Relaxed structures: R-3m PtCoO2(11-20) on P42/mnm MgSb2O6(100)

3 cells of PtCoO2(11-20) on 2 of MgSb2O6(100), with [1-100] along [010]; the film is strained by +3.9% and −4.6% in the plane and +1.2% along its normal. The learned potential PET-MAD placed the film on the substrate, for up to three pairs of terminations. DFT then relaxed up to 6 Å on each side of the interface, with the rest of the substrate held and the rest of the film rigid, and the same atoms of each slab alone.

The interface (27 Co, 16 Mg, 150 O, 27 Pt and 32 Sb atoms), relaxed in r2SCAN+rVV10:
252
Lattice="4.6503 0 0 0 18.5075 0 0 0 44.8" pbc="T T F"
O 2.917 2.961 6.763
O 2.921 6.292 6.763
O 2.917 12.214 6.763
O 2.921 15.545 6.763
O 3.145 0 6.893
O 3.145 9.254 6.893
Mg 2.368 4.627 7.736
Mg 2.368 13.881 7.736
Sb 2.409 1.556 7.871
Sb 2.41 7.695 7.871
Sb 2.409 10.81 7.871
Sb 2.41 16.949 7.871
O 1.311 -0.001 8.596
O 1.311 9.253 8.596
O 1.269 3.017 8.708
O 1.268 6.237 8.707
O 1.269 12.27 8.708
O 1.268 15.491 8.707
O 3.679 1.556 9.347
O 3.696 4.627 9.313
O 3.677 7.698 9.348
O 3.679 10.81 9.347
O 3.696 13.881 9.313
O 3.677 16.952 9.348
Mg 0.024 0 10.226
Sb 4.636 3.082 10.198
Sb 4.635 6.173 10.198
Mg 0.024 9.254 10.226
Sb 4.636 12.336 10.198
Sb 4.635 15.427 10.198
O 0.942 1.589 11.108
O 0.886 4.628 11.076
O 0.942 7.665 11.109
O 0.942 10.843 11.108
O 0.886 13.882 11.076
O 0.942 16.919 11.109
O 3.256 3.043 11.626
O 3.256 6.211 11.627
O 3.256 12.297 11.626
O 3.256 15.465 11.627
O 3.221 0.001 11.663
O 3.221 9.254 11.663
Sb 2.325 1.55 12.542
Mg 2.325 4.627 12.542
Sb 2.325 7.703 12.542
Sb 2.325 10.804 12.542
Mg 2.325 13.881 12.542
Sb 2.325 16.957 12.542
O 1.437 0 13.43
O 1.437 9.254 13.43
O 1.404 3.041 13.463
O 1.404 6.212 13.463
O 1.404 12.295 13.463
O 1.404 15.466 13.463
O 3.729 1.585 13.946
O 3.729 7.668 13.946
O 3.729 10.839 13.946
O 3.729 16.922 13.946
O 3.762 4.627 13.979
O 3.762 13.881 13.979
Mg 0 0 14.867
Sb 0 3.076 14.867
Sb 0 6.177 14.867
Mg 0 9.254 14.867
Sb 0 12.33 14.867
Sb 0 15.431 14.867
O 0.921 1.585 15.788
O 0.888 4.627 15.755
O 0.921 7.668 15.788
O 0.921 10.839 15.788
O 0.888 13.881 15.755
O 0.921 16.922 15.788
O 3.213 0 16.304
O 3.246 3.041 16.271
O 3.246 6.212 16.271
O 3.213 9.254 16.304
O 3.246 12.295 16.271
O 3.246 15.466 16.271
Sb 2.325 1.55 17.192
Mg 2.325 4.627 17.192
Sb 2.325 7.703 17.192
Sb 2.325 10.804 17.192
Mg 2.325 13.881 17.192
Sb 2.325 16.957 17.192
O 1.437 0 18.08
O 1.404 3.041 18.113
O 1.404 6.212 18.113
O 1.437 9.254 18.08
O 1.404 12.295 18.113
O 1.404 15.466 18.113
O 3.729 1.585 18.596
O 3.762 4.627 18.629
O 3.729 7.668 18.596
O 3.729 10.839 18.596
O 3.762 13.881 18.629
O 3.729 16.922 18.596
Mg 0 0 19.517
Sb 0 3.076 19.517
Sb 0 6.177 19.517
Mg 0 9.254 19.517
Sb 0 12.33 19.517
Sb 0 15.431 19.517
O 0.898 4.626 20.407
O 0.965 7.671 20.425
O 0.86 13.89 20.44
O 0.865 16.93 20.417
O 0.893 1.605 20.474
O 0.932 10.856 20.465
O 3.125 0.084 20.844
O 3.15 15.446 20.807
O 3.234 3.063 20.936
O 3.303 6.209 20.944
O 3.258 9.291 21.01
O 3.256 12.286 20.968
Sb 2.317 17.007 21.699
Sb 2.401 7.716 21.825
Sb 2.302 1.596 21.891
Mg 2.375 4.597 21.907
Sb 2.304 10.823 21.913
Mg 2.319 13.892 21.872
O 1.455 6.222 22.655
O 1.433 9.204 22.74
O 1.486 18.471 22.735
O 3.926 16.998 22.758
O 1.358 3.014 22.877
O 1.375 12.308 22.858
O 1.543 15.585 22.886
O 3.671 1.615 23.293
O 3.788 13.995 23.269
O 3.861 4.658 23.429
O 3.698 7.566 23.374
O 3.653 10.788 23.37
Mg 4.518 0.002 23.938
Sb 4.538 15.599 23.969
Sb 0.274 6.069 24.134
Mg 4.646 9.158 24.192
Sb 4.638 12.236 24.35
Sb 0.07 3.004 24.491
O 0.946 1.206 25.031
O 1.457 4.671 24.956
O 0.979 10.652 25.067
O 3.959 17.067 25.175
O 0.804 7.521 25.258
O 0.588 14.965 25.627
Co 2.646 4.075 26.564
O 4.177 5.201 26.699
Co 4.495 16.282 26.733
O 1.168 2.97 26.789
O 4.318 9.215 26.793
Co 1.283 10.247 26.77
O 2.814 11.305 26.811
O 1.346 17.437 26.802
Pt 1.251 0.956 26.941
Pt 4.262 7.234 26.943
Pt 2.858 13.307 26.934
O 2.948 15.284 26.89
O 3.47 3.088 28.047
Co 0.377 4.105 28.045
O 1.954 5.12 28.099
Co 3.581 10.263 28.136
Co 2.113 16.4 28.12
O 3.668 17.435 28.128
Pt 3.566 0.992 28.154
Pt 1.995 7.167 28.207
O 2.013 9.232 28.214
O 0.515 11.259 28.161
Pt 0.532 13.313 28.206
O 0.543 15.365 28.238
O 1.161 3.067 29.524
Co 2.737 4.091 29.5
O 4.317 5.115 29.545
Pt 1.237 0.997 29.582
Pt 4.32 7.163 29.621
O 4.328 9.22 29.601
Co 1.25 10.253 29.59
O 2.827 11.286 29.601
Pt 2.825 13.335 29.646
O 2.822 15.39 29.612
Co 4.391 16.424 29.573
O 1.313 17.453 29.569
Pt 3.558 1.01 30.993
O 3.51 3.065 30.959
Co 0.439 4.086 30.955
O 2.021 5.106 30.973
Pt 1.997 7.163 31.002
O 1.992 9.223 31.007
Co 3.568 10.253 30.991
O 0.488 11.289 31.001
Pt 0.475 13.342 31.014
O 0.462 15.399 31.007
Co 2.036 16.429 30.985
O 3.606 17.463 30.986
Pt 1.235 1.004 32.406
O 1.209 3.077 32.407
Co 2.787 4.088 32.407
O 4.364 5.1 32.406
Pt 4.335 7.173 32.406
O 4.309 9.246 32.407
Co 1.236 10.257 32.407
O 2.814 11.269 32.406
Pt 2.785 13.342 32.406
O 2.759 15.415 32.407
Co 4.337 16.426 32.407
O 1.264 17.438 32.406
Pt 3.56 1.005 33.788
O 3.536 3.072 33.818
Co 0.461 4.089 33.824
O 2.037 5.108 33.815
Pt 2.01 7.174 33.788
O 1.986 9.241 33.818
Co 3.562 10.258 33.824
O 0.486 11.278 33.815
Pt 0.46 13.343 33.788
O 0.436 15.41 33.818
Co 2.011 16.428 33.824
O 3.587 17.447 33.815
Pt 1.237 1.006 35.176
O 1.21 3.072 35.235
Co 2.786 4.091 35.228
O 4.363 5.111 35.233
Pt 4.337 7.176 35.176
O 4.31 9.241 35.235
Co 1.236 10.26 35.228
O 2.813 11.28 35.233
Pt 2.787 13.345 35.176
O 2.76 15.41 35.235
Co 4.336 16.429 35.228
O 1.263 17.449 35.233
Pt 3.563 1.009 36.621
O 3.566 3.058 36.646
O 2.007 5.129 36.643
Pt 2.013 7.178 36.621
O 2.016 9.227 36.646
O 0.456 11.298 36.643
Pt 0.463 13.347 36.621
O 0.466 15.396 36.646
O 3.557 17.467 36.643
Co 0.461 4.094 36.711
Co 3.561 10.263 36.711
Co 2.011 16.432 36.711
Pt 1.24 1.007 37.872
Pt 4.34 7.177 37.872
Pt 2.79 13.346 37.872
O 1.292 2.999 38.025
Co 2.788 4.096 37.96
O 4.286 5.184 38.03
O 4.392 9.168 38.025
Co 1.237 10.265 37.96
O 2.735 11.353 38.03
O 2.842 15.337 38.025
Co 4.338 16.434 37.96
O 1.185 17.522 38.03

The strained slab of R-3m PtCoO2(11-20) alone (27 Co, 54 O and 27 Pt atoms), relaxed in r2SCAN+rVV10:
108
Lattice="4.6503 0 0 0 18.5075 0 0 0 25.6" pbc="T T F"
O 1.234 3.025 7.15
Co 2.754 4.099 7.208
O 4.273 5.173 7.15
O 4.334 9.194 7.15
Co 1.203 10.268 7.208
O 2.723 11.342 7.151
O 2.784 15.364 7.151
Co 4.304 16.437 7.208
O 1.172 17.512 7.151
Pt 1.204 1.015 7.309
Pt 4.304 7.184 7.309
Pt 2.754 13.353 7.309
Pt 3.529 1.014 8.528
O 3.521 3.066 8.54
Co 0.428 4.099 8.485
O 1.986 5.132 8.54
Pt 1.979 7.184 8.528
O 1.971 9.235 8.54
Co 3.529 10.268 8.485
O 0.436 11.302 8.54
Pt 0.429 13.353 8.528
O 0.421 15.404 8.54
Co 1.979 16.438 8.485
O 3.537 17.471 8.54
Pt 1.204 1.015 10.029
O 1.18 3.069 9.974
Co 2.754 4.099 9.966
O 4.327 5.129 9.973
Pt 4.304 7.184 10.029
O 4.28 9.238 9.974
Co 1.204 10.268 9.965
O 2.777 11.298 9.973
Pt 2.754 13.353 10.029
O 2.73 15.407 9.974
Co 4.304 16.437 9.966
O 1.227 17.468 9.973
Pt 3.529 1.015 11.378
O 3.503 3.07 11.38
Co 0.429 4.1 11.375
O 2.005 5.128 11.38
Pt 1.979 7.184 11.378
O 1.953 9.24 11.38
Co 3.529 10.269 11.375
O 0.454 11.297 11.38
Pt 0.428 13.353 11.378
O 0.403 15.409 11.38
Co 1.979 16.438 11.374
O 3.555 17.467 11.38
Pt 1.202 1.016 12.802
O 1.177 3.089 12.804
Co 2.754 4.1 12.803
O 4.332 5.112 12.802
Pt 4.303 7.185 12.802
O 4.277 9.258 12.804
Co 1.204 10.269 12.803
O 2.781 11.281 12.802
Pt 2.752 13.354 12.802
O 2.727 15.427 12.804
Co 4.304 16.438 12.803
O 1.231 17.45 12.802
Pt 3.528 1.017 14.184
O 3.504 3.084 14.214
Co 0.429 4.101 14.22
O 2.004 5.12 14.211
Pt 1.978 7.186 14.184
O 1.954 9.253 14.214
Co 3.529 10.27 14.22
O 0.454 11.289 14.211
Pt 0.428 13.355 14.184
O 0.404 15.422 14.214
Co 1.979 16.439 14.22
O 3.554 17.459 14.211
Pt 1.204 1.018 15.572
O 1.177 3.084 15.632
Co 2.754 4.103 15.624
O 4.331 5.123 15.629
Pt 4.305 7.188 15.572
O 4.278 9.253 15.632
Co 1.204 10.272 15.624
O 2.781 11.292 15.629
Pt 2.755 13.357 15.572
O 2.728 15.422 15.632
Co 4.304 16.441 15.624
O 1.231 17.461 15.629
Pt 3.53 1.021 17.017
O 3.534 3.07 17.042
O 1.974 5.141 17.039
Pt 1.98 7.19 17.017
O 1.984 9.239 17.042
O 0.424 11.31 17.039
Pt 0.43 13.359 17.017
O 0.434 15.408 17.042
O 3.525 17.479 17.039
Co 0.429 4.106 17.107
Co 3.529 10.275 17.107
Co 1.979 16.444 17.107
Pt 1.208 1.019 18.268
Pt 4.308 7.189 18.268
Pt 2.758 13.358 18.268
O 1.26 3.011 18.422
Co 2.755 4.108 18.357
O 4.253 5.196 18.426
O 4.36 9.18 18.422
Co 1.205 10.277 18.357
O 2.703 11.365 18.426
O 2.81 15.349 18.422
Co 4.305 16.446 18.357
O 1.153 17.534 18.426
